Relaxed crystal structures

Zr4Al11 (I4/mmm), relaxed in r2SCAN:
{"group": "I4/mmm", "cell": {"a": 8.159, "c": 8.102}, "sites": [["Zr", "8h", 0.2542, 0.2542, 0], ["Al", "2b", 0, 0, 0.5], ["Al", "4c", 0, 0.5, 0], ["Al", "16n", 0, 0.247, 0.2443]]}

Zr2Cu3Al3 (Im-3m), relaxed in r2SCAN:
{"group": "Im-3m", "cell": {"a": 8}, "sites": [["Zr", "8c", 0.25, 0.25, 0.25], ["Cu", "12d", 0.25, 0, 0.5], ["Al", "12e", 0.2823, 0, 0]]}

ZrZnAl2 (I4/mmm), relaxed in r2SCAN:
{"group": "I4/mmm", "cell": {"a": 8.106, "c": 8.138}, "sites": [["Zr", "8f", 0.25, 0.25, 0.25], ["Zn", "8j", 0.2497, 0.5, 0], ["Al", "4d", 0, 0.5, 0.25], ["Al", "8i", 0.2514, 0, 0], ["Al", "4e", 0, 0, 0.2599]]}

Zr2Zn3Al3 (Im-3m), relaxed in r2SCAN:
{"group": "Im-3m", "cell": {"a": 8.099}, "sites": [["Zr", "8c", 0.25, 0.25, 0.25], ["Zn", "12d", 0.25, 0, 0.5], ["Al", "12e", 0.2562, 0, 0]]}

Mg3Zr4Al9 (R3m), no spin, relaxed in r2SCAN:
{"group": "R3m", "cell": {"a": 11.761, "c": 7.201}, "sites": [["Zr", "3a", 0, 0, 0.505], ["Zr", "9b", 0.497, 0.503, 0.4802], ["Mg", "9b", 0.0838, 0.9162, 0.1566], ["Al", "9b", 0.9144, 0.0856, 0.8195], ["Al", "18c", 0.2508, 0.0018, 0.484]]}

Zr4Au3Al9 (R32), relaxed in r2SCAN:
{"group": "R32", "cell": {"a": 11.606, "c": 7.131}, "sites": [["Zr", "3b", 0, 0, 0.5], ["Zr", "9e", 0.5107, 0, 0.5], ["Au", "9e", 0.2486, 0, 0.5], ["Al", "9e", 0.7535, 0, 0.5], ["Al", "18f", 0.0899, 0.9195, 0.1688]]}

Zr2AuAl6 (Cmmm), no spin, relaxed in r2SCAN:
{"group": "Cmmm", "cell": {"a": 18.141, "b": 4.211, "c": 4.252}, "sites": [["Au", "2a", 0, 0, 0], ["Zr", "4g", 0.1862, 0, 0], ["Al", "4g", 0.4172, 0, 0], ["Al", "4h", 0.0826, 0, 0.5], ["Al", "4h", 0.3065, 0, 0.5]]}

Zr4NiAl3 (Amm2), no spin, relaxed in r2SCAN:
{"group": "Amm2", "cell": {"a": 8.339, "b": 3.386, "c": 10.76}, "sites": [["Ni", "2a", 0, 0, 0.425], ["Al", "2b", 0.5, 0, 0.4157], ["Al", "4c", 0.2505, 0, 0.5622], ["Zr", "2a", 0, 0, 0.1367], ["Zr", "2b", 0.5, 0, 0.1516], ["Zr", "4c", 0.2233, 0, 0.8368]]}

Zr4Ag3Zn3Al6 (R32), no spin, relaxed in r2SCAN:
{"group": "R32", "cell": {"a": 11.621, "c": 7.114}, "sites": [["Zr", "3b", 0, 0, 0.5], ["Zr", "9e", 0.5104, 0, 0.5], ["Ag", "9e", 0.2518, 0, 0.5], ["Zn", "9e", 0.7527, 0, 0.5], ["Al", "18f", 0.0884, 0.9173, 0.1708]]}

Zr2AuZn2Al3 (Fmm2), relaxed in r2SCAN:
{"group": "Fmm2", "cell": {"a": 8.211, "b": 11.517, "c": 11.523}, "sites": [["Zr", "8d", 0.2418, 0, 0.254], ["Zr", "8b", 0.25, 0.25, -0.0057], ["Au", "8c", 0, 0.1292, 0.6279], ["Zn", "8c", 0, 0.1273, 0.3736], ["Zn", "8b", 0.25, 0.25, 0.2481], ["Al", "8d", 0.2618, 0, 0.003], ["Al", "8c", 0, 0.1288, 0.1258], ["Al", "8c", 0, 0.126, 0.8702]]}
